Relaxed structures from a DFT study of interstitial F in CaF2 (Fm-3m)

They can include metastable forms and reference structures, such as a clean host or a free molecule. Learned potentials proposed many of the starting structures, and made any amorphous part.

A periodic cell (Ca40F81, net moment 1 μB), relaxed in r2SCAN:
121
Lattice="-5.4383 8.1575 8.1575 -8.1575 8.1575 -5.4383 -8.1575 -5.4383 8.1575" pbc="T T T"
F -6.795 6.798 -4.081
Ca -8.15 5.441 -2.719
F -6.797 4.08 -1.361
F -4.085 4.079 -1.361
F -9.482 6.806 -1.365
F -6.781 6.802 -1.366
F -9.513 9.525 -1.356
Ca -8.164 2.734 -0.009
Ca -2.729 2.721 0.003
Ca -5.44 5.434 -0.007
Ca -10.893 5.47 -0.027
Ca -8.156 8.16 -0.004
Ca -10.87 10.884 0.005
F -12.272 4.114 1.327
F -9.547 4.088 1.348
F -6.81 6.783 1.345
F -6.812 1.363 1.357
F -4.085 1.356 1.367
F -1.353 1.372 1.356
F -6.81 4.073 1.36
F -4.093 4.071 1.361
F -12.184 6.85 1.423
F -9.51 6.805 1.354
F -12.216 9.534 1.378
F -9.502 9.528 1.368
F -12.233 12.239 1.361
Ca -2.697 0.023 2.701
Ca -10.895 2.736 2.712
Ca -5.441 2.707 2.726
Ca -8.171 5.43 2.711
Ca -13.626 5.468 2.71
Ca -10.855 8.173 2.744
Ca -13.587 10.885 2.723
Ca -13.605 16.294 2.736
F -3.985 -1.28 4.001
F -6.748 -1.409 4.13
F -6.801 1.285 4.081
F -12.234 1.365 4.073
F -9.527 1.368 4.065
F -4.081 1.381 4.099
F -6.805 4.047 4.074
F -14.957 4.086 4.094
F -12.246 4.091 4.05
F -9.523 4.076 4.073
F -4.084 4.072 4.078
F -14.962 6.806 4.117
F -12.243 6.804 4.106
F -9.519 6.796 4.078
F -6.812 6.779 4.072
F -14.948 9.516 4.078
F -12.235 9.523 4.092
F -9.515 9.527 4.092
F -14.942 12.237 4.074
F -12.216 12.242 4.079
F -14.959 14.95 4.078
F -5.58 -2.579 5.299
Ca -10.869 -0.004 5.438
Ca -13.595 2.726 5.432
Ca -8.153 2.709 5.438
Ca -16.31 5.445 5.447
Ca -10.883 5.438 5.435
Ca -5.441 5.43 5.435
Ca -8.164 8.149 5.443
Ca -16.295 10.862 5.426
Ca -10.874 10.879 5.444
Ca -8.158 -2.772 5.491
Ca -5.387 0 5.494
Ca -13.593 8.157 5.451
F -17.62 12.183 6.746
F -9.545 -1.375 6.797
F -12.228 1.357 6.787
F -9.512 1.355 6.791
F -6.78 1.385 6.798
F -14.95 4.084 6.808
F -12.238 4.081 6.779
F -9.518 4.072 6.785
F -6.798 4.08 6.793
F -17.677 6.8 6.8
F -14.955 6.803 6.818
F -12.236 6.797 6.835
F -9.524 6.793 6.79
F -6.801 6.792 6.794
F -17.685 9.507 6.793
F -14.957 9.52 6.8
F -12.238 9.519 6.807
F -9.526 9.512 6.808
F -14.945 12.247 6.792
F -6.849 -4.133 6.853
F -6.88 -1.281 6.894
Ca -10.881 2.717 8.144
Ca -8.156 5.433 8.146
Ca -16.331 8.166 8.15
Ca -19.065 10.892 8.128
Ca -8.181 0.02 8.182
Ca -13.592 5.437 8.169
Ca -10.877 8.151 8.17
F -9.529 -1.356 9.523
F -12.244 1.352 9.503
F -9.531 1.367 9.522
F -14.95 4.081 9.523
F -12.22 4.077 9.487
F -9.5 4.066 9.494
F -17.67 6.811 9.522
F -14.961 6.81 9.519
F -9.519 6.783 9.492
F -20.397 9.505 9.507
F -17.685 9.547 9.507
F -14.969 9.531 9.51
F -12.238 6.797 9.594
Ca -13.636 8.197 10.839
Ca -10.888 -0.004 10.878
Ca -13.621 2.69 10.853
Ca -16.301 5.44 10.885
Ca -10.825 5.386 10.876
Ca -19.03 8.166 10.871
F -12.249 1.329 12.228
F -12.317 3.986 12.152
F -17.644 6.802 12.236
F -14.881 6.798 12.24
F -14.979 4.073 12.252
F -14.976 4.063 14.969

A periodic cell (Ca40F81, charge -1), relaxed in r2SCAN:
121
Lattice="-5.4383 8.1575 8.1575 -8.1575 8.1575 -5.4383 -8.1575 -5.4383 8.1575" pbc="T T T"
Ca -8.168 8.152 -5.426
F -6.792 6.798 -4.079
Ca -8.168 5.451 -2.724
F -6.8 4.087 -1.368
F -4.075 4.087 -1.368
F -9.504 6.799 -1.363
F -6.789 6.794 -1.362
F -9.507 9.515 -1.361
Ca -2.701 2.744 -0.02
Ca -10.858 5.418 0.025
Ca -5.435 5.43 0.011
Ca -8.17 8.152 -0.013
Ca -10.851 10.899 0.023
F -6.886 1.448 1.272
F -3.989 1.448 1.271
F -1.347 1.356 1.361
F -12.232 4.07 1.368
F -9.508 4.073 1.372
F -6.791 4.092 1.358
F -4.077 4.089 1.36
F -12.234 6.798 1.37
F -9.506 6.795 1.363
F -6.793 6.807 1.356
F -12.234 9.515 1.369
F -9.508 9.522 1.364
F -12.231 12.242 1.366
Ca -8.024 -0.001 2.718
F -5.438 0 2.719
Ca -2.851 0.001 2.72
Ca -5.437 2.587 2.719
Ca -10.865 2.707 2.725
Ca -13.592 5.449 2.711
Ca -8.135 5.432 2.723
Ca -10.884 8.158 2.706
Ca -13.59 10.856 2.711
F -12.241 1.36 4.079
F -9.53 1.361 4.08
F -14.946 4.076 4.076
F -12.232 4.08 4.081
F -9.521 4.09 4.085
F -6.794 4.091 4.074
F -4.076 4.088 4.077
F -14.951 6.794 4.088
F -12.235 6.801 4.078
F -9.517 6.8 4.069
F -6.796 6.807 4.077
F -14.954 9.515 4.088
F -12.236 9.514 4.079
F -9.52 9.521 4.07
F -14.95 12.224 4.073
F -12.239 12.235 4.077
F -14.941 14.954 4.078
F -6.886 -1.448 4.168
F -3.989 -1.448 4.167
F -6.887 1.448 4.168
F -3.99 1.449 4.168
Ca -5.437 0 5.306
Ca -10.865 0.005 5.426
Ca -13.59 2.716 5.436
Ca -16.328 5.425 5.433
Ca -5.432 5.43 5.418
Ca -10.881 5.458 5.447
Ca -8.179 8.154 5.444
Ca -16.336 10.882 5.435
Ca -10.878 10.865 5.447
Ca -8.182 2.739 5.459
Ca -13.586 8.157 5.452
F -6.8 -4.087 6.807
F -6.791 -1.362 6.812
F -9.508 -1.348 6.793
F -12.232 1.361 6.8
F -9.521 1.366 6.81
F -6.794 1.355 6.811
F -14.961 4.063 6.782
F -12.239 4.073 6.792
F -9.528 4.087 6.807
F -6.785 4.07 6.789
F -17.665 6.802 6.803
F -14.963 6.793 6.794
F -12.237 6.8 6.788
F -9.519 6.803 6.786
F -6.792 6.791 6.786
F -17.678 9.508 6.802
F -14.965 9.52 6.795
F -12.237 9.516 6.788
F -9.522 9.519 6.785
F -17.68 12.223 6.8
F -14.963 12.242 6.786
Ca -13.62 5.416 8.135
Ca -8.132 5.418 8.138
Ca -19.036 10.885 8.147
Ca -13.613 10.897 8.133
Ca -8.135 0.003 8.152
Ca -10.881 2.728 8.178
Ca -16.301 8.163 8.171
Ca -10.876 8.157 8.29
F -12.324 6.709 9.428
F -9.426 6.709 9.429
F -9.506 -1.356 9.514
F -9.517 1.35 9.519
F -12.235 1.359 9.52
F -14.963 4.075 9.512
F -12.237 4.069 9.519
F -9.519 4.066 9.522
F -17.668 6.813 9.533
F -14.964 6.799 9.519
F -20.396 9.515 9.516
F -17.682 9.52 9.52
F -14.967 9.516 9.521
Ca -10.885 -0.014 10.878
Ca -13.586 2.733 10.876
Ca -16.301 5.452 10.882
Ca -10.876 5.571 10.877
Ca -19.038 8.16 10.88
F -12.236 1.36 12.233
F -14.965 4.075 12.239
F -12.237 4.068 12.236
F -17.682 6.8 12.24
F -14.967 6.801 12.235
Ca -13.613 5.413 13.616
F -14.963 4.067 14.961
